Relaxed structures from a DFT study of these cases:
- an O vacancy near the interface of amorphous Al2O3 on amorphous In3GaZn2O8
- an O vacancy with 2 N in place of 2 O beside it near the interface of amorphous Al2O3 on amorphous In3GaZn2O8

They can include metastable forms and reference structures, such as a clean host or a free molecule. Learned potentials proposed many of the starting structures, and made any amorphous part.

A periodic cell (Al52Ga10In30N2O155Zn20, charge +2), relaxed in r2SCAN:
269
Lattice="11 0 0 0 11 0 0 0 26.1985" pbc="T T T"
O 1.061 4.925 0.019
O 0.431 10.127 0.222
In 8.36 3.417 0.326
O 7.61 9.375 0.271
In 2.594 3.577 0.611
O 5.649 7.019 0.633
Zn 3.623 0.251 0.693
Zn 6.923 0.131 0.773
O 9.336 5.09 1.005
Ga 5.783 5.112 1.054
In 3.565 7.341 1.105
In 9.479 9.189 1.13
O 6.017 3.058 1.168
O 1.43 7.814 1.227
In 0.041 6.25 1.334
O 3.891 5.092 1.402
Zn 0.087 2.222 1.589
O 9.224 2.134 1.688
O 3.376 9.597 1.666
O 3.403 1.901 1.805
Zn 1.431 9.729 2.019
O 9.515 7.485 2.417
O 6.003 10.893 2.482
O 1.365 3.333 2.583
O 0.931 0.606 2.677
O 6.648 5.487 2.737
Zn 8.569 5.638 2.691
O 8.965 10.452 2.717
In 5.336 1.954 2.806
O 4.117 7.131 3.16
Ga 2.332 1.694 3.393
Zn 4.08 5.023 3.377
In 4.424 9.514 3.433
Zn 8.924 2.592 3.504
O 0.618 6.409 3.619
Ga 10.428 10.978 3.703
O 0.321 9.311 3.81
O 7.184 1.884 3.903
O 9.473 4.392 3.997
O 3.823 0.532 4.09
O 4.727 3.425 4.225
Ga 10.281 7.664 4.161
In 7.362 10.631 4.219
In 0.648 4.306 4.318
Zn 2.448 7.037 4.257
In 6.412 6.683 4.465
O 6.068 8.899 4.607
O 10.046 1.431 4.726
O 2.608 5.168 4.783
O 8.588 7.067 4.946
O 3.118 8.717 5.042
O 1.9 2.309 5.108
Zn 1.361 9.333 5.471
In 6.454 2.828 5.618
O 8.947 10.041 5.62
O 6.894 4.872 5.762
Zn 4.489 0.735 5.85
O 6.672 0.6 6.116
In 3.222 3.801 6.142
In 8.95 4.823 6.05
O 5.146 6.61 6.122
O 10.992 7.942 6.122
O 0.043 4.472 6.338
In 4.754 8.541 6.497
In 9.109 0.945 6.57
Zn 1.402 1.252 6.685
O 4.697 2.458 6.747
In 8.698 8.267 6.775
O 8.277 2.884 6.853
Zn 0.214 6.177 7.082
O 1.565 10.15 7.185
O 4.474 10.47 7.258
Zn 5.866 5.355 7.453
O 9.179 6.32 7.587
O 6.78 8.728 7.681
O 10.833 1.288 7.788
O 2.173 2.808 7.765
O 4.024 4.796 8.034
Ga 0.719 8.688 8.096
In 6.445 10.874 8.177
O 1.268 6.96 8.424
O 3.923 8.055 8.51
O 8.439 0.549 8.647
O 9.873 8.955 8.587
In 4.102 2.696 8.815
In 3.243 10.071 8.931
In 7.901 2.784 8.96
In 0.552 3.066 8.99
O 6.017 1.746 9.099
O 6.927 4.783 9.061
Zn 8.77 5.615 9.337
In 3.056 6.213 9.306
In 10.351 10.964 9.448
O 9.726 3.852 9.476
In 5.876 7.962 9.522
O 3.156 0.993 9.594
O 1.202 9.641 9.722
O 5.42 9.958 9.925
O 7.711 7.414 10.275
Ga 9.323 8.284 10.264
O 1.943 4.367 10.387
O 0.206 1.52 10.549
O 4.887 6.437 10.611
O 4.652 3.37 10.774
Zn 6.03 4.85 10.918
O 9.973 6.633 10.886
Zn 2.069 0.835 11.123
Zn 5.957 1.884 11.081
O 7.787 2.523 11.09
O 2.225 7.065 11.173
O 9.716 9.75 11.312
Zn 1.4 8.82 11.51
In 0.68 5.656 11.56
Zn 4.971 10.249 11.735
In 9.67 2.356 11.787
Ga 3.141 3.675 11.827
O 2.886 10.15 11.842
Zn 8.309 6.449 12.071
O 10.586 4.045 12.398
O 2.315 2.168 12.476
N 7.26 4.901 12.467
In 3.893 6.826 12.537
O 5.328 0.943 12.595
O 5.08 8.65 12.929
O 3.8 4.863 12.986
O 8.339 8.037 13.19
O 0.486 8.515 13.241
Ga 9.804 9.261 13.169
O 10.356 1.221 13.388
O 0.904 5.781 13.681
Ga 1.148 1.597 13.78
In 3.201 9.742 13.849
Al 10.961 4.382 14.087
O 2.84 7.691 14.142
Ga 6.156 1.37 14.155
Al 7.768 4.339 14.202
N 7.663 2.491 14.317
In 6.701 8.586 14.321
O 1.74 0.066 14.572
Al 1.005 7.263 14.603
O 0.897 3.088 14.807
O 9.412 4.84 14.77
O 9.461 10.063 14.812
O 6.431 10.585 14.792
O 7.16 5.684 15.238
In 9.191 1.183 15.257
O 10.321 7.379 15.435
O 5.302 1.577 15.904
Al 8.911 6.287 15.898
O 5.635 7.736 15.907
O 3.261 9.456 15.912
O 4.01 5.877 16.002
Al 3.494 7.615 16.014
O 1.785 6.862 16.2
Al 9.862 8.95 16.151
Al 1.906 10.567 16.336
O 2.942 3.526 16.439
Al 5.707 5.869 16.351
Al 6.218 0.122 16.486
O 8.253 8.14 16.537
Al 1.235 2.749 16.595
O 10.376 2.169 16.707
Al 2.431 5.227 16.681
O 7.927 0.41 16.869
O 1.974 1.186 16.943
Al 4.522 2.891 16.901
O 0.353 9.721 16.898
O 5.761 4.177 17.115
O 0.584 4.367 17.16
O 8.873 5.226 17.353
Al 6.661 8.237 17.438
O 5.593 9.805 17.433
Al 9.813 3.687 17.487
O 8.069 2.945 17.863
O 6.605 6.406 17.935
O 3.805 7.78 17.896
Al 7.281 4.526 18.039
O 2.618 10.302 18.247
Al 4.119 9.425 18.33
Al 7.984 1.297 18.399
O 4.24 2.011 18.407
O 2.534 5.353 18.468
Al 2.548 1.179 18.738
Al 0.837 9.646 18.68
O 1.432 2.623 18.882
Al 2.692 6.99 18.998
O 6.506 0.622 19.136
Al 1.11 4.435 19.102
O 1.331 8.045 19.222
O 6.917 8.548 19.206
O 10.171 3.546 19.288
O 10.164 9.122 19.29
O 9.355 0.946 19.446
O 0.023 5.793 19.533
O 0.796 0.234 19.598
Al 10.906 1.908 19.614
Al 7.244 6.821 19.695
O 7.537 4.805 19.832
Al 5.102 1.56 19.917
Al 10.678 7.485 19.985
Al 9.448 5.082 20.115
O 4.582 9.381 20.13
O 8.933 6.854 20.165
Al 6.432 9.985 20.272
Al 9.519 10.387 20.287
O 3.4 0.916 20.399
O 3.448 6.813 20.573
O 5.958 2.861 20.905
O 1.832 4.359 20.944
O 5.944 6.408 20.858
O 8.01 10.205 21.087
O 0.449 1.924 21.343
Al 6.145 4.665 21.291
Al 4.848 7.784 21.29
O 5.618 0.379 21.377
Al 0.976 0.201 21.494
Al 3.837 10.511 21.469
O 2.13 9.849 21.577
Al 2.993 5.505 21.651
O 0.217 7.427 21.696
O 9.829 4.676 21.813
O 10.446 10.385 21.769
O 6.213 8.765 21.944
Al 1.428 3.106 22.126
Al 6.479 1.723 22.226
O 4.406 4.557 22.183
Al 1.78 8.164 22.425
Al 0.248 5.752 22.627
O 3.693 8.27 22.616
Al 7.634 9.451 22.636
O 8.176 2.108 22.705
O 7.209 4.75 22.808
Al 8.764 3.831 22.943
O 2.008 6.33 22.853
O 2.843 2.371 22.951
O 4.032 10.876 23.302
O 1.044 0.426 23.446
O 0.802 4.064 23.411
Al 10.507 9.937 23.45
Al 4.189 3.378 23.499
O 9.057 8.796 23.485
O 7.097 10.89 23.648
O 5.634 2.346 23.664
Al 2.7 0.846 23.857
O 0.83 8.814 23.911
O 10.284 5.941 24.103
O 5.074 6.335 24.099
Al 8.378 1.124 24.219
Al 6.618 5.646 24.249
Al 4.177 7.784 24.223
Al 5.438 10.652 24.351
Al 9.367 7.336 24.514
O 9.847 0.231 24.577
O 9.348 3.503 24.59
O 5.425 8.963 24.847
O 7.657 6.983 24.86
Al 0.023 4.108 24.981
Al 0.544 0.671 25.316
O 4.05 3.323 25.276
O 2.863 7.953 25.376
O 2.37 0.693 25.536
O 7.49 1.679 25.642
Al 5.72 2.515 25.589
O 6.622 4.468 25.579
Al 1.111 8.477 25.671
O 5.237 0.655 25.812
O 0.444 2.401 25.847
Al 6.613 8.079 25.838
O 10.328 7.824 25.922

A periodic cell (Al52Ga10In30N2O155Zn20, charge -1, net moment 1 μB), relaxed in r2SCAN:
269
Lattice="11 0 0 0 11 0 0 0 26.1985" pbc="T T T"
O 7.546 9.471 0.242
O 0.339 10.063 0.204
In 8.23 3.522 0.409
O 5.54 7.163 0.618
In 2.557 3.749 0.651
Zn 6.963 0.238 0.828
Zn 3.603 0.342 0.786
O 9.224 5.183 1.014
O 5.976 3.191 1.149
Ga 5.731 5.274 1.053
In 3.466 7.458 1.107
In 9.399 9.102 1.088
O 1.317 7.729 1.153
O 3.854 5.224 1.416
In 0.092 6.024 1.434
Zn 0.046 2.415 1.636
O 9.177 2.244 1.711
O 3.276 9.674 1.738
O 3.292 2.044 1.906
Zn 1.341 9.722 1.96
O 1.036 3.978 2.269
O 5.854 0.112 2.423
O 9.456 7.485 2.409
O 0.868 0.788 2.561
O 8.853 10.529 2.554
Zn 8.463 5.725 2.733
In 5.334 2.118 2.797
O 6.531 5.645 2.751
O 3.933 7.27 3.165
Zn 4.142 5.204 3.429
Ga 10.32 0.086 3.515
Ga 2.34 1.554 3.47
Zn 8.873 2.742 3.539
O 0.584 6.514 3.612
O 0.246 9.439 3.622
In 4.289 9.464 3.573
O 7.167 1.976 3.929
O 9.45 4.514 4.026
Ga 10.2 7.73 4.126
O 4.736 3.54 4.181
O 6.165 8.927 4.191
In 7.27 10.711 4.157
O 3.569 0.395 4.256
In 0.663 4.44 4.324
Zn 2.321 7.131 4.312
O 10.057 1.517 4.583
In 6.435 6.899 4.592
O 2.674 5.297 4.827
O 1.789 2.597 4.88
O 8.553 7.146 5.009
O 2.948 8.747 5.212
Zn 1.176 9.503 5.379
O 8.874 10.181 5.543
In 6.32 2.903 5.619
O 6.867 5.02 5.686
O 10.857 8.106 5.891
Zn 4.309 0.542 6.04
O 6.335 0.499 5.961
In 8.98 4.981 6.093
In 3.141 3.942 6.247
O 0.141 4.878 6.301
O 5.13 6.934 6.255
In 9.207 1.057 6.471
Zn 1.2 1.612 6.517
O 4.524 2.414 6.6
O 8.134 2.955 6.724
In 8.9 8.426 6.855
O 1.135 10.685 6.853
Zn 0.393 6.59 7.09
In 3.898 8.296 7.123
Zn 5.869 5.506 7.326
O 10.625 2.123 7.431
O 4.287 10.35 7.598
O 2.153 2.825 7.744
O 9.372 6.432 7.658
O 1.798 7.783 7.844
O 7.146 8.751 7.926
In 6.446 10.791 7.983
O 4.186 4.737 8.092
Ga 0.944 9.489 8.216
O 8.398 0.542 8.351
In 4.027 2.555 8.71
In 7.812 2.78 8.841
O 10.193 9.146 8.77
O 5.976 1.73 8.894
O 6.858 4.837 8.895
In 0.4 3.006 9.114
O 4.351 8.084 9.22
Zn 8.66 5.611 9.293
O 9.477 3.855 9.669
Zn 2.323 7.508 9.796
O 1.844 9.649 9.822
In 6.585 8.204 9.88
In 3.979 10.143 9.872
O 3.276 1.108 10.049
In 4.901 5.185 10.085
O 6.102 10.238 10.143
In 9.274 0.078 10.182
O 10.917 1.266 10.246
Ga 10.198 8.059 10.338
O 1.896 3.696 10.38
O 8.525 7.26 10.381
O 0.565 6.895 10.579
Zn 1.51 0.386 10.696
O 4.68 3.237 10.707
O 7.989 1.652 10.832
Zn 6.019 1.684 10.959
O 3.232 6.3 11.043
O 6.003 6.593 11.091
Ga 3.048 2.662 11.55
O 9.912 9.531 11.515
In 1.493 5.272 11.8
In 9.113 3.069 11.884
O 3.719 9.577 11.997
Zn 7.928 6.36 12.105
O 2.064 1.26 12.343
In 4.483 7.518 12.272
O 10.9 3.973 12.386
N 7.753 4.542 12.493
O 6.227 8.637 12.646
O 5.247 1.282 12.697
O 3.004 4.029 12.814
Zn 5.504 10.407 12.83
O 9.951 1.413 13.261
Ga 9.92 9.004 13.307
O 8.703 7.608 13.482
Ga 0.754 1.445 13.585
In 2.458 9.534 13.648
O 0.631 8.42 13.727
O 1.008 5.686 13.964
O 3.408 7.605 13.991
Al 0.016 4.274 14.097
Ga 5.8 2.181 14.228
Al 7.868 4.293 14.268
Zn 3.8 4.139 14.457
In 7.102 8.483 14.534
N 7.535 2.563 14.635
O 1.294 10.989 14.601
O 0.933 2.905 14.713
O 6.332 10.411 14.696
O 9.38 9.952 14.834
Al 0.788 7.104 14.91
O 9.541 4.685 14.985
In 8.957 1.131 15.157
O 7.249 5.656 15.352
O 4.047 5.703 15.814
Al 3.635 7.632 15.818
O 3.033 9.395 15.751
O 10.268 7.285 15.851
O 5.6 7.656 15.933
O 5.14 1.501 15.984
Al 8.932 6.102 15.998
O 1.94 6.87 16.207
Al 6.115 0.049 16.294
O 2.984 3.492 16.299
Al 9.766 8.973 16.289
Al 1.785 10.541 16.281
Al 5.74 5.828 16.375
Al 1.148 2.625 16.468
O 10.332 2.087 16.644
O 8.11 8.278 16.598
Al 2.377 5.182 16.685
O 7.8 0.303 16.85
O 1.984 1.152 16.938
Al 4.505 2.815 16.997
O 0.266 9.734 16.965
O 0.65 4.295 17.073
O 5.69 4.152 17.212
Al 9.724 3.557 17.417
O 5.491 9.81 17.397
O 8.851 5.145 17.509
Al 6.527 8.246 17.473
O 8 2.86 17.881
O 3.841 7.735 17.861
O 6.576 6.382 17.964
Al 7.224 4.436 18.101
Al 4.066 9.394 18.332
O 2.576 10.265 18.257
Al 7.878 1.196 18.362
O 2.547 5.298 18.445
O 4.152 2.041 18.518
Al 0.816 9.625 18.693
Al 2.493 1.136 18.76
O 1.399 2.578 18.902
Al 2.69 6.96 18.946
Al 1.087 4.375 19.063
O 6.422 0.601 19.192
O 10.151 3.493 19.199
O 1.305 7.996 19.163
O 6.813 8.54 19.235
O 10.133 9.097 19.302
O 9.298 0.888 19.392
O 0.011 5.753 19.441
O 0.754 0.213 19.593
Al 10.847 1.866 19.584
Al 7.18 6.805 19.684
O 7.46 4.753 19.866
Al 10.638 7.438 19.909
Al 5.032 1.547 20.006
Al 9.403 5.04 19.958
O 8.893 6.81 20.032
O 4.506 9.367 20.14
Al 6.348 9.999 20.281
Al 9.455 10.359 20.283
O 3.301 0.887 20.46
O 3.393 6.798 20.558
O 1.796 4.344 20.922
O 5.895 6.405 20.868
O 5.882 2.843 20.986
O 7.938 10.218 21.075
O 0.386 1.91 21.327
Al 6.105 4.65 21.315
Al 4.796 7.782 21.292
O 5.533 0.369 21.413
Al 0.925 0.198 21.487
Al 3.757 10.47 21.507
O 9.804 4.644 21.641
O 0.121 7.425 21.626
O 2.034 9.818 21.561
Al 2.911 5.516 21.656
O 10.376 10.417 21.765
O 6.139 8.789 21.975
Al 1.341 3.112 22.098
O 4.33 4.587 22.211
Al 6.477 1.684 22.314
Al 1.662 8.16 22.398
Al 0.084 5.76 22.533
O 3.599 8.294 22.584
O 8.138 2.29 22.697
Al 7.518 9.581 22.663
O 7.148 4.86 22.829
O 1.862 6.322 22.828
O 2.73 2.423 23.017
Al 8.781 4.089 22.977
O 0.611 4.06 23.348
O 3.943 10.911 23.32
O 0.993 0.412 23.459
Al 4.113 3.409 23.519
O 8.937 8.903 23.487
Al 10.411 10 23.456
O 6.999 0.087 23.578
O 5.555 2.39 23.696
O 9.79 5.891 23.781
Al 2.624 0.872 23.899
O 0.701 8.799 23.868
O 4.957 6.432 24.082
Al 6.507 5.761 24.235
Al 4.104 7.907 24.213
Al 8.514 1.504 24.271
Al 9.205 7.38 24.43
Al 5.381 10.798 24.363
O 9.8 0.324 24.586
O 9.307 3.36 24.604
O 7.508 7.111 24.846
O 5.349 9.092 24.821
Al 0.034 3.858 24.978
O 3.979 3.393 25.302
O 2.78 8.05 25.348
Al 0.506 0.61 25.375
O 2.325 0.64 25.578
Al 5.654 2.58 25.6
O 6.559 4.607 25.575
Al 0.983 8.403 25.63
O 7.432 1.782 25.662
O 5.161 0.762 25.838
O 10.223 7.769 25.808
Al 6.513 8.212 25.834
O 0.42 2.335 25.866
O 0.993 4.959 25.974

A periodic cell (Al52Ga10In30N2O155Zn20), relaxed in r2SCAN:
269
Lattice="11 0 0 0 11 0 0 0 26.1985" pbc="T T T"
O 0.958 4.874 0.036
O 7.549 9.429 0.25
O 0.379 10.102 0.214
In 8.288 3.469 0.349
O 5.58 7.05 0.635
In 2.568 3.608 0.701
Zn 3.631 0.264 0.772
Zn 6.925 0.187 0.852
O 9.158 5.171 1.036
Ga 5.721 5.153 1.093
In 3.5 7.376 1.127
In 9.41 9.194 1.122
O 5.969 3.114 1.188
O 1.356 7.773 1.195
In 10.922 6.233 1.316
O 3.836 5.13 1.436
Zn 0.044 2.251 1.614
O 9.184 2.22 1.71
O 3.311 9.595 1.712
O 3.351 1.912 1.87
Zn 1.375 9.749 1.997
O 9.342 7.5 2.382
O 5.851 0.022 2.458
O 0.863 0.654 2.636
O 1.318 3.374 2.581
O 8.814 10.563 2.588
In 5.279 2.037 2.845
O 6.48 5.531 2.815
Zn 8.405 5.656 2.759
O 3.962 7.157 3.185
Ga 2.25 1.692 3.464
Zn 8.828 2.655 3.532
Zn 4.067 5.098 3.453
O 0.471 6.363 3.499
Ga 10.298 0.026 3.584
O 0.148 9.333 3.588
In 4.277 9.495 3.552
O 7.119 1.928 3.949
O 9.393 4.431 4.019
Zn 2.221 7.026 4.123
Ga 10.117 7.636 4.082
O 3.587 0.462 4.209
In 7.228 10.656 4.183
O 4.628 3.447 4.265
In 0.58 4.308 4.341
O 6.08 8.885 4.319
O 10.037 1.477 4.643
In 6.307 6.803 4.584
O 2.543 5.229 4.839
O 8.444 7.027 4.964
O 2.816 8.673 5.016
O 1.741 2.421 5.129
Zn 1.056 9.416 5.326
O 8.858 10.116 5.522
In 6.325 2.786 5.69
O 6.793 4.882 5.808
O 10.771 7.974 5.829
Zn 4.276 0.532 6.007
O 6.323 0.489 5.996
In 8.895 4.922 6.07
In 3.096 3.802 6.189
O 0.015 4.692 6.322
O 5.081 6.766 6.272
In 9.247 0.963 6.517
O 4.517 2.373 6.726
O 8.239 2.856 6.741
Zn 1.28 1.382 6.806
In 8.781 8.351 6.782
In 3.722 8.151 6.851
O 1.253 10.434 6.886
Zn 0.319 6.435 7.006
O 4.281 10.162 7.406
Zn 5.837 5.387 7.467
O 9.301 6.413 7.619
O 1.726 7.529 7.762
O 2.113 2.836 7.888
O 7.043 8.65 7.923
O 10.678 1.487 7.951
In 6.388 10.679 7.989
O 4.037 4.755 8.057
Ga 0.858 9.158 8.169
O 8.324 0.416 8.337
O 10.03 9.13 8.607
In 4.114 2.641 8.823
In 7.92 2.71 8.846
O 6.03 1.64 8.909
O 4.15 7.893 8.928
O 6.937 4.669 8.993
In 0.526 3.02 9.245
Zn 8.714 5.568 9.247
O 9.658 3.902 9.528
In 3.657 9.95 9.479
In 3.385 6.013 9.585
In 6.188 7.87 9.703
In 9.773 0.306 9.829
O 3.38 0.954 9.753
O 1.554 9.681 9.779
Ga 9.617 8.264 10.208
O 5.716 9.894 10.17
O 8.121 7.195 10.345
O 2.103 4.257 10.456
O 0.27 1.444 10.644
O 8.144 1.65 10.739
Zn 6.041 1.463 10.844
O 4.823 3.223 10.785
O 5.228 6.265 10.755
O 10.92 7.153 10.777
Zn 2.002 0.681 11.027
Zn 6.249 4.595 11.019
O 2.534 6.872 11.311
Zn 1.422 8.479 11.315
O 9.711 9.741 11.358
In 0.858 5.533 11.63
O 3.098 9.96 11.827
Ga 3.336 3.448 11.896
Zn 5.164 10.004 12.106
In 9.012 2.768 12.22
Zn 8.172 6.449 12.228
O 10.728 3.95 12.4
N 7.662 4.646 12.372
O 5.493 0.846 12.542
O 2.412 1.972 12.475
In 4.178 6.648 12.697
O 5.552 8.269 12.854
O 3.882 4.679 13.068
Ga 9.914 9.277 13.181
O 8.549 7.971 13.291
O 10.223 1.333 13.354
O 0.671 8.604 13.369
Ga 1.012 1.656 13.617
O 0.902 5.799 13.735
In 2.658 9.66 13.783
Ga 6.247 1.364 14.109
Al 10.985 4.379 14.093
N 7.747 2.473 14.222
Al 7.772 4.343 14.203
O 2.991 7.614 14.161
In 6.896 8.544 14.434
O 1.526 0.17 14.615
Al 1.047 7.234 14.684
O 0.953 3.1 14.765
O 9.446 4.804 14.816
O 9.51 10.058 14.82
O 6.492 10.558 14.779
O 7.2 5.724 15.246
In 9.198 1.189 15.252
O 10.36 7.373 15.525
O 3.128 9.478 15.845
O 5.342 1.581 15.873
Al 8.953 6.252 15.906
O 4.06 5.894 16.034
Al 3.559 7.659 15.999
O 5.643 7.761 15.954
O 1.844 6.868 16.243
Al 9.875 8.969 16.177
Al 1.856 10.632 16.342
Al 6.23 0.121 16.445
O 2.987 3.537 16.435
Al 5.754 5.889 16.37
Al 1.267 2.761 16.514
O 8.232 8.194 16.524
O 10.413 2.175 16.689
Al 2.499 5.234 16.702
O 7.933 0.394 16.886
Al 4.57 2.885 16.875
O 0.333 9.766 16.944
O 2.002 1.233 16.98
O 5.804 4.183 17.108
O 0.628 4.35 17.169
O 8.9 5.223 17.381
O 5.57 9.848 17.441
Al 9.843 3.672 17.481
Al 6.643 8.267 17.463
O 8.092 2.939 17.872
O 3.818 7.825 17.909
O 6.632 6.421 17.954
Al 7.308 4.518 18.052
O 2.616 10.341 18.272
Al 7.99 1.291 18.403
O 4.282 2.038 18.408
Al 4.114 9.467 18.363
O 2.564 5.362 18.49
Al 2.586 1.228 18.748
Al 0.843 9.674 18.706
O 1.466 2.634 18.978
Al 2.7 7.012 18.995
Al 1.126 4.439 19.103
O 6.521 0.635 19.172
O 1.336 8.062 19.219
O 6.905 8.569 19.224
O 10.189 3.549 19.282
O 10.161 9.131 19.308
O 9.358 0.958 19.46
O 0.031 5.802 19.513
O 0.775 0.237 19.646
Al 10.919 1.917 19.641
Al 7.243 6.831 19.702
O 7.534 4.81 19.844
Al 5.123 1.585 19.932
Al 10.681 7.491 19.975
Al 9.457 5.083 20.095
O 8.936 6.855 20.15
O 4.577 9.411 20.153
Al 6.429 10.015 20.287
Al 9.523 10.402 20.302
O 3.421 0.946 20.405
O 3.438 6.836 20.586
O 5.952 2.886 20.934
O 5.938 6.429 20.868
O 1.812 4.395 20.978
O 8.006 10.223 21.099
Al 6.138 4.685 21.311
Al 4.837 7.808 21.309
O 5.617 0.406 21.401
O 0.424 1.938 21.385
Al 0.956 0.218 21.536
Al 3.832 10.547 21.489
O 2.124 9.881 21.596
Al 2.971 5.54 21.678
O 0.217 7.446 21.679
O 9.834 4.661 21.784
O 10.43 10.397 21.796
O 6.195 8.793 21.963
Al 1.403 3.133 22.144
O 4.383 4.578 22.2
Al 6.465 1.75 22.268
Al 1.755 8.187 22.434
Al 0.208 5.779 22.633
O 3.667 8.295 22.623
O 8.157 2.167 22.733
Al 7.596 9.512 22.657
O 7.199 4.799 22.828
O 1.977 6.352 22.883
O 2.809 2.395 22.984
Al 8.768 3.901 22.972
O 4.021 10.915 23.315
O 0.762 4.082 23.436
O 1.036 0.434 23.477
Al 4.151 3.412 23.529
O 9.002 8.84 23.499
Al 10.461 9.948 23.471
O 5.601 2.393 23.689
O 7.066 10.959 23.657
Al 2.688 0.867 23.902
O 0.784 8.82 23.913
O 10.117 5.979 23.995
O 5.022 6.364 24.083
Al 4.138 7.818 24.236
Al 8.373 1.196 24.253
Al 6.566 5.684 24.263
Al 5.415 10.698 24.387
Al 9.28 7.367 24.504
O 9.82 0.252 24.586
O 9.335 3.477 24.617
O 7.579 7.032 24.875
O 5.377 9.002 24.854
Al 0.038 3.943 25.017
Al 0.54 0.624 25.341
O 3.989 3.343 25.306
O 2.82 7.978 25.377
O 2.364 0.641 25.575
Al 5.672 2.548 25.618
O 6.556 4.502 25.581
O 7.454 1.719 25.67
Al 1.057 8.457 25.673
O 5.197 0.704 25.829
O 0.426 2.338 25.858
O 10.26 7.82 25.905
Al 6.551 8.123 25.865
